Relaxed point defects in Sb2O3 (Pccn)

Each is one defect in a periodic cell, named by the atoms that it adds and removes. Nearby atoms may have rearranged, and its site needn't be the most stable one. Unless it was free, the lattice is the bulk crystal's, which may come from another functional.

F in place of one O atom (FO47Sb32, charge +1), relaxed in r2SCAN+rVV10:
80
Lattice="0 0 -10.7825 9.7727 0 -5.3913 0 -12.3701 0" pbc="T T T"
O 9.063 -0.706 -15.413
Sb 9.58 -4.587 -14.417
Sb 7.497 -1.55 -14.426
O 6.626 -11.631 -14.272
O 8.535 -3.058 -13.561
O 6.099 -9.259 -13.4
O 4.174 -5.479 -12.687
O 9.031 -5.44 -12.672
O 8.074 -0.677 -12.693
Sb 7.131 -10.763 -12.493
Sb 5.054 -7.744 -12.52
Sb 2.661 -4.514 -11.825
Sb 7.489 -4.599 -11.737
Sb 9.592 -1.557 -11.734
Sb 4.723 -1.529 -11.736
O 5.588 -11.652 -11.576
O 1.671 -6.893 -11.592
O 6.588 -6.888 -11.572
O 3.714 -3.1 -10.868
O 8.544 -3.083 -10.851
O 6.104 -9.288 -10.703
F 1.214 -9.274 -10.611
O 3.156 -5.485 -10.02
O 8.02 -5.445 -9.971
O 4.152 -0.709 -9.982
O 9.02 -0.687 -9.99
Sb 0.072 -11.058 -9.834
Sb 5.051 -10.792 -9.806
Sb 7.134 -7.762 -9.825
Sb 2.361 -7.511 -9.832
Sb 9.569 -4.572 -9.077
Sb 7.478 -1.541 -9.063
Sb 4.72 -4.639 -9.036
Sb 2.631 -1.604 -9.027
O 6.592 -11.675 -8.884
O 5.58 -6.93 -8.883
O 0.784 -6.828 -8.854
O 1.647 -11.73 -8.849
O 3.675 -3.134 -8.169
O 8.589 -3.029 -8.16
O 1.23 -9.27 -8.005
O 6.114 -9.294 -8.009
O 4.145 -5.507 -7.298
O 9.042 -5.46 -7.31
O 3.189 -0.747 -7.285
O 8.039 -0.703 -7.299
Sb 2.223 -10.776 -7.129
Sb 7.156 -10.811 -7.128
Sb 0.217 -7.778 -7.128
Sb 5.075 -7.794 -7.102
Sb 9.547 -1.682 -6.442
Sb 7.481 -4.661 -6.343
Sb 2.624 -4.626 -6.344
Sb 4.727 -1.588 -6.345
O 5.619 -11.668 -6.185
O 0.687 -11.641 -6.185
O 1.745 -6.905 -6.182
O 6.618 -6.905 -6.184
O 3.668 -3.1 -5.459
O 8.49 -3.085 -5.478
O 1.222 -9.277 -5.302
O 6.109 -9.274 -5.313
O 3.195 -5.498 -4.6
O 8.061 -5.481 -4.592
O 4.196 -0.742 -4.577
Sb 0.164 -10.785 -4.425
Sb 5.076 -10.799 -4.435
Sb 2.277 -7.763 -4.426
Sb 7.156 -7.769 -4.415
Sb 4.73 -4.638 -3.67
Sb 2.64 -1.61 -3.688
O 1.716 -11.661 -3.519
O 0.721 -6.893 -3.52
O 5.615 -6.884 -3.495
O 3.62 -3.152 -2.768
O 1.224 -9.275 -2.558
O 3.17 -0.719 -1.923
Sb 2.299 -10.838 -1.788
Sb 0.145 -7.716 -1.789
O 0.765 -11.655 -0.815

F in place of one O atom (FO47Sb32, charge -1), loosely relaxed in r2SCAN+rVV10:
80
Lattice="0 0 -10.7825 9.7727 0 -5.3913 0 -12.3701 0" pbc="T T T"
O 9.094 -0.694 -15.447
Sb 7.61 -1.668 -14.523
O 6.651 -11.652 -14.397
Sb 9.684 -4.719 -14.379
O 8.729 -3.054 -13.576
O 6.167 -9.288 -13.383
O 8.086 -0.726 -12.766
O 9.052 -5.527 -12.656
Sb 7.219 -10.922 -12.609
O 4.143 -5.461 -12.612
Sb 5.112 -7.878 -12.41
Sb 4.735 -1.539 -11.802
O 5.696 -11.769 -11.692
Sb 7.468 -4.762 -11.734
Sb 2.612 -4.58 -11.698
Sb 9.525 -1.66 -11.737
O 1.734 -6.894 -11.552
O 6.626 -6.896 -11.534
O 8.493 -3.152 -10.893
O 3.635 -3.016 -10.864
O 1.321 -9.32 -10.704
O 5.986 -9.202 -10.673
Sb 4.797 -10.824 -9.975
O 8.053 -5.498 -9.958
O 4.163 -0.667 -10.043
O 8.924 -0.747 -10.021
O 3.185 -5.409 -9.945
Sb 0.304 -10.849 -9.805
Sb 2.328 -7.813 -9.796
Sb 7.125 -7.837 -9.736
Sb 2.653 -1.569 -9.072
Sb 7.411 -1.571 -9.072
Sb 4.747 -4.598 -9.037
Sb 9.545 -4.573 -9.037
O 1.824 -11.696 -8.865
O 6.376 -11.59 -8.917
O 0.786 -6.911 -8.886
O 5.64 -6.815 -8.849
O 3.724 -3.054 -8.156
O 8.446 -3.09 -8.192
O 1.633 -9.164 -8.03
O 6.28 -9.082 -7.973
Sb 2.954 -10.731 -7.386
O 3.307 -0.664 -7.358
O 4.186 -5.437 -7.268
O 9.025 -5.438 -7.265
O 8.003 -0.684 -7.348
Sb 7.073 -10.794 -7.206
Sb 0.31 -7.934 -7.143
Sb 5.057 -7.713 -7.116
Sb 4.748 -1.61 -6.356
Sb 9.574 -1.542 -6.445
Sb 2.622 -4.622 -6.34
Sb 7.496 -4.608 -6.288
O 5.538 -11.64 -6.225
O 1.703 -6.864 -6.165
F 0.504 -11.534 -6.106
O 6.531 -6.837 -6.087
O 3.593 -3.042 -5.489
O 8.536 -3.023 -5.503
O 5.989 -9.265 -5.303
O 0.962 -9.105 -5.257
O 3.185 -5.495 -4.591
O 8.095 -5.438 -4.55
O 4.209 -0.746 -4.594
Sb 5.002 -10.845 -4.435
Sb 7.07 -7.825 -4.385
Sb 2.228 -7.739 -4.422
Sb 0.109 -10.662 -4.321
Sb 2.646 -1.617 -3.707
Sb 4.722 -4.695 -3.584
O 1.65 -11.637 -3.548
O 5.589 -6.905 -3.406
O 0.761 -6.828 -3.421
O 3.632 -3.13 -2.796
O 1.097 -9.313 -2.617
O 3.198 -0.686 -1.969
Sb 2.303 -10.788 -1.808
Sb 0.179 -7.706 -1.692
O 0.808 -11.681 -0.802

F in place of one O atom (FO47Sb32, atomic moments summing to 0.5 μB), loosely relaxed in r2SCAN+rVV10:
80
Lattice="0 0 -10.7825 9.7727 0 -5.3913 0 -12.3701 0" pbc="T T T"
O 9.078 -0.692 -15.426
Sb 7.581 -1.655 -14.507
O 6.635 -11.659 -14.358
Sb 9.663 -4.696 -14.378
O 8.688 -3.054 -13.556
O 6.183 -9.279 -13.4
O 8.057 -0.72 -12.741
Sb 7.226 -10.887 -12.596
O 4.152 -5.458 -12.635
O 9.049 -5.51 -12.645
Sb 5.119 -7.847 -12.454
Sb 4.7 -1.582 -11.822
O 5.664 -11.69 -11.666
Sb 7.468 -4.738 -11.716
Sb 2.606 -4.617 -11.704
Sb 9.517 -1.668 -11.746
O 1.726 -6.902 -11.553
O 6.627 -6.902 -11.531
O 8.498 -3.15 -10.871
O 3.615 -3.03 -10.875
O 1.255 -9.31 -10.703
O 6.055 -9.241 -10.702
O 4.166 -0.678 -10.066
O 3.187 -5.437 -9.953
O 8.954 -0.738 -10.024
Sb 4.978 -10.842 -9.939
O 8.047 -5.498 -9.942
Sb 0.21 -10.85 -9.838
Sb 2.289 -7.815 -9.797
Sb 7.127 -7.819 -9.748
Sb 2.67 -1.617 -9.112
Sb 7.45 -1.574 -9.058
Sb 4.754 -4.637 -9.029
Sb 9.564 -4.587 -9.031
O 1.743 -11.686 -8.898
O 6.496 -11.632 -8.899
O 0.764 -6.905 -8.87
O 5.616 -6.858 -8.847
O 3.733 -3.069 -8.175
O 8.502 -3.083 -8.167
O 1.508 -9.196 -8.012
O 6.18 -9.178 -8.004
Sb 2.732 -10.768 -7.385
O 3.264 -0.669 -7.384
O 4.187 -5.445 -7.259
O 9.047 -5.446 -7.254
O 8.029 -0.687 -7.325
Sb 7.111 -10.789 -7.164
Sb 0.275 -7.874 -7.113
Sb 5.066 -7.741 -7.092
Sb 4.731 -1.583 -6.374
Sb 9.582 -1.564 -6.42
Sb 2.624 -4.606 -6.346
Sb 7.505 -4.607 -6.297
O 5.562 -11.627 -6.223
O 1.717 -6.851 -6.162
F 0.59 -11.53 -6.124
O 6.578 -6.865 -6.124
O 3.606 -3.033 -5.492
O 8.526 -3.031 -5.475
O 6.059 -9.265 -5.31
O 1.058 -9.128 -5.268
O 3.175 -5.464 -4.583
O 8.085 -5.446 -4.552
O 4.181 -0.705 -4.622
Sb 5.043 -10.821 -4.435
Sb 7.122 -7.796 -4.393
Sb 2.252 -7.703 -4.413
Sb 0.153 -10.638 -4.318
Sb 2.642 -1.6 -3.717
Sb 4.727 -4.661 -3.603
O 1.691 -11.618 -3.546
O 5.614 -6.897 -3.431
O 0.747 -6.842 -3.432
O 3.673 -3.086 -2.793
O 1.1 -9.321 -2.618
O 3.181 -0.681 -1.97
Sb 2.265 -10.8 -1.776
Sb 0.166 -7.71 -1.696
O 0.743 -11.674 -0.825

F in place of one O atom (FO47Sb32, charge +1), loosely relaxed in HSE06:
80
Lattice="0 0 -10.7825 9.7727 0 -5.3913 0 -12.3701 0" pbc="T T T"
O 9.063 -0.711 -15.425
Sb 9.561 -4.585 -14.407
Sb 7.525 -1.548 -14.42
O 6.619 -11.618 -14.265
O 8.539 -3.058 -13.58
O 6.099 -9.256 -13.381
O 4.164 -5.466 -12.695
O 9.022 -5.426 -12.678
O 8.085 -0.69 -12.702
Sb 7.111 -10.76 -12.506
Sb 5.075 -7.743 -12.531
Sb 2.672 -4.513 -11.817
Sb 7.509 -4.591 -11.724
Sb 9.57 -1.559 -11.721
Sb 4.703 -1.533 -11.723
O 5.598 -11.641 -11.57
O 1.659 -6.91 -11.588
O 6.58 -6.898 -11.564
O 3.708 -3.1 -10.885
O 8.545 -3.081 -10.867
O 6.109 -9.29 -10.686
F 1.219 -9.276 -10.589
O 3.152 -5.481 -10.034
O 8.028 -5.43 -9.976
O 4.144 -0.721 -9.988
O 9.01 -0.697 -9.997
Sb 0.088 -11.063 -9.843
Sb 5.081 -10.791 -9.817
Sb 7.113 -7.763 -9.837
Sb 2.343 -7.504 -9.842
Sb 9.554 -4.571 -9.062
Sb 7.5 -1.545 -9.052
Sb 4.684 -4.643 -9.028
Sb 2.655 -1.604 -9.012
O 6.591 -11.664 -8.876
O 5.588 -6.94 -8.876
O 1.637 -11.722 -8.846
O 0.796 -6.837 -8.847
O 3.669 -3.135 -8.187
O 8.594 -3.027 -8.176
O 1.231 -9.271 -7.986
O 6.115 -9.295 -7.99
O 4.131 -5.496 -7.306
O 9.033 -5.446 -7.317
O 3.194 -0.758 -7.287
O 8.048 -0.716 -7.306
Sb 2.2 -10.78 -7.145
Sb 7.136 -10.81 -7.139
Sb 0.242 -7.776 -7.142
Sb 5.1 -7.794 -7.115
Sb 9.532 -1.683 -6.435
Sb 7.507 -4.659 -6.326
Sb 2.641 -4.624 -6.331
Sb 4.705 -1.594 -6.334
O 5.629 -11.655 -6.174
O 0.694 -11.631 -6.179
O 1.74 -6.917 -6.175
O 6.611 -6.915 -6.176
O 3.665 -3.101 -5.476
O 8.492 -3.083 -5.494
O 1.225 -9.278 -5.284
O 6.105 -9.272 -5.295
O 3.203 -5.487 -4.607
O 8.068 -5.468 -4.594
O 4.186 -0.757 -4.584
Sb 0.182 -10.782 -4.439
Sb 5.095 -10.796 -4.443
Sb 2.262 -7.767 -4.44
Sb 7.131 -7.77 -4.425
Sb 4.709 -4.634 -3.66
Sb 2.658 -1.611 -3.671
O 1.707 -11.65 -3.518
O 0.733 -6.908 -3.515
O 5.619 -6.894 -3.487
O 3.613 -3.156 -2.785
O 1.225 -9.276 -2.54
O 3.178 -0.735 -1.926
Sb 2.279 -10.836 -1.806
Sb 0.162 -7.725 -1.803
O 0.78 -11.643 -0.808

F in place of one O atom (FO47Sb32, charge -1), relaxed in HSE06:
80
Lattice="0 0 -10.7825 9.7727 0 -5.3913 0 -12.3701 0" pbc="T T T"
O 8.959 -0.509 -15.406
Sb 9.521 -10.825 -14.875
Sb 7.565 -1.683 -14.526
Sb 9.665 -4.616 -14.368
O 6.558 -11.762 -14.248
O 8.689 -3.033 -13.574
O 6.542 -9.211 -13.382
Sb 7.601 -10.947 -12.694
O 9.061 -5.451 -12.659
O 8.08 -0.775 -12.728
O 4.174 -5.492 -12.62
Sb 5.242 -8.004 -12.497
Sb 2.702 -4.432 -11.836
Sb 7.493 -4.728 -11.691
Sb 9.544 -1.684 -11.733
Sb 4.796 -1.334 -11.682
O 5.397 -11.708 -11.553
O 1.704 -6.83 -11.57
O 6.585 -6.933 -11.501
O 8.468 -3.143 -10.879
O 3.674 -3.017 -10.853
F 1.558 -9.182 -10.676
O 5.852 -9.189 -10.653
O 8.077 -5.528 -9.962
O 3.167 -5.419 -10.014
O 9.025 -0.814 -9.979
Sb 4.94 -10.835 -9.86
Sb 2.42 -7.482 -9.855
O 4.077 -0.721 -9.909
Sb 7.05 -7.854 -9.756
Sb 2.591 -1.694 -9.082
Sb 4.694 -4.608 -9.034
Sb 9.539 -4.602 -9.008
Sb 7.484 -1.593 -9.03
O 6.493 -11.6 -8.894
O 1.388 -11.777 -8.821
O 0.827 -6.882 -8.85
O 5.613 -6.851 -8.825
O 8.396 -3.169 -8.187
O 3.618 -3.142 -8.173
O 1.022 -9.401 -8.026
O 6.13 -9.176 -7.962
O 4.154 -5.462 -7.295
O 3.082 -0.768 -7.328
O 8.061 -0.691 -7.35
Sb 2.119 -10.9 -7.214
Sb 7.097 -10.763 -7.173
O 9.061 -5.408 -7.24
Sb 0.185 -7.802 -7.148
Sb 5.068 -7.706 -7.078
Sb 4.639 -1.57 -6.398
Sb 9.681 -1.283 -6.38
Sb 2.659 -4.653 -6.276
Sb 7.588 -4.454 -6.286
O 0.623 -11.686 -6.178
O 5.572 -11.638 -6.206
O 1.71 -6.986 -6.178
O 6.562 -6.9 -6.11
O 3.616 -3.059 -5.497
O 8.5 -2.872 -5.447
O 0.989 -9.247 -5.288
O 6.16 -9.343 -5.247
O 3.282 -5.551 -4.61
O 8.152 -5.353 -4.579
O 4.186 -0.763 -4.623
Sb 0.124 -10.869 -4.431
Sb 5.107 -10.862 -4.418
Sb 2.161 -7.88 -4.423
Sb 7.171 -7.825 -4.418
O 1.815 -11.555 -3.676
Sb 2.703 -1.688 -3.682
Sb 4.785 -4.782 -3.577
O 0.726 -6.881 -3.463
O 5.69 -6.936 -3.431
O 3.608 -3.25 -2.819
O 1.241 -9.231 -2.565
O 3.226 -0.755 -1.975
Sb 2.215 -10.884 -1.839
Sb 0.215 -7.72 -1.722
O 0.627 -11.737 -1.153

F in place of one O atom (FO47Sb32, atomic moments summing to 0.4 μB), loosely relaxed in HSE06:
80
Lattice="0 0 -10.7825 9.7727 0 -5.3913 0 -12.3701 0" pbc="T T T"
O 9.078 -0.74 -15.399
Sb 9.614 -4.647 -14.478
Sb 7.558 -1.58 -14.399
O 6.555 -11.652 -14.185
O 8.522 -3.157 -13.609
O 6.068 -9.245 -13.378
O 4.15 -5.526 -12.734
O 9.069 -5.442 -12.725
O 8.156 -0.722 -12.699
Sb 4.943 -7.735 -12.577
Sb 7.057 -10.717 -12.458
Sb 2.717 -4.468 -11.856
Sb 7.578 -4.484 -11.835
Sb 9.654 -1.477 -11.677
O 1.646 -6.878 -11.575
O 6.466 -6.892 -11.624
Sb 4.777 -1.458 -11.647
O 5.566 -11.64 -11.506
O 3.834 -3.151 -10.886
O 8.603 -3.053 -10.9
O 6.161 -9.314 -10.676
F 1.284 -9.365 -10.56
O 3.211 -5.475 -10.054
O 8.028 -5.406 -10.075
O 9.023 -0.673 -9.959
Sb 7.108 -7.671 -9.924
Sb 2.537 -7.469 -9.864
O 4.125 -0.729 -9.926
Sb 0.12 -11.008 -9.813
Sb 5.058 -10.697 -9.746
Sb 9.53 -4.56 -9.107
Sb 4.699 -4.546 -9.072
Sb 2.602 -1.536 -8.961
Sb 7.496 -1.501 -9.016
O 5.576 -6.909 -8.923
O 0.835 -6.844 -8.904
O 1.626 -11.736 -8.788
O 6.537 -11.646 -8.817
O 3.601 -3.136 -8.184
O 8.575 -3.027 -8.21
O 1.025 -9.36 -7.968
O 5.913 -9.327 -7.976
O 9 -5.448 -7.374
O 4.175 -5.444 -7.325
O 8.064 -0.705 -7.281
Sb 0.184 -7.708 -7.224
Sb 4.932 -7.695 -7.188
O 3.198 -0.737 -7.242
Sb 2.155 -10.706 -7.089
Sb 7.037 -10.72 -7.081
Sb 7.491 -4.669 -6.355
Sb 2.664 -4.575 -6.373
Sb 9.543 -1.665 -6.403
Sb 4.725 -1.551 -6.302
O 1.707 -6.95 -6.211
O 6.546 -6.946 -6.227
O 0.704 -11.666 -6.114
O 5.596 -11.703 -6.12
O 3.645 -3.067 -5.475
O 8.469 -3.084 -5.519
O 1.305 -9.358 -5.262
O 6.141 -9.377 -5.283
O 3.223 -5.497 -4.668
O 8.103 -5.501 -4.653
Sb 2.289 -7.765 -4.488
Sb 7.086 -7.794 -4.482
O 4.202 -0.775 -4.53
Sb 0.197 -10.778 -4.371
Sb 5.06 -10.823 -4.386
Sb 4.736 -4.707 -3.691
O 5.573 -6.896 -3.551
Sb 2.676 -1.648 -3.623
O 0.746 -6.939 -3.537
O 1.696 -11.683 -3.447
O 3.596 -3.246 -2.79
O 1.211 -9.302 -2.509
O 3.224 -0.787 -1.884
Sb 2.283 -10.818 -1.755
Sb 0.183 -7.706 -1.793
O 0.8 -11.678 -0.765
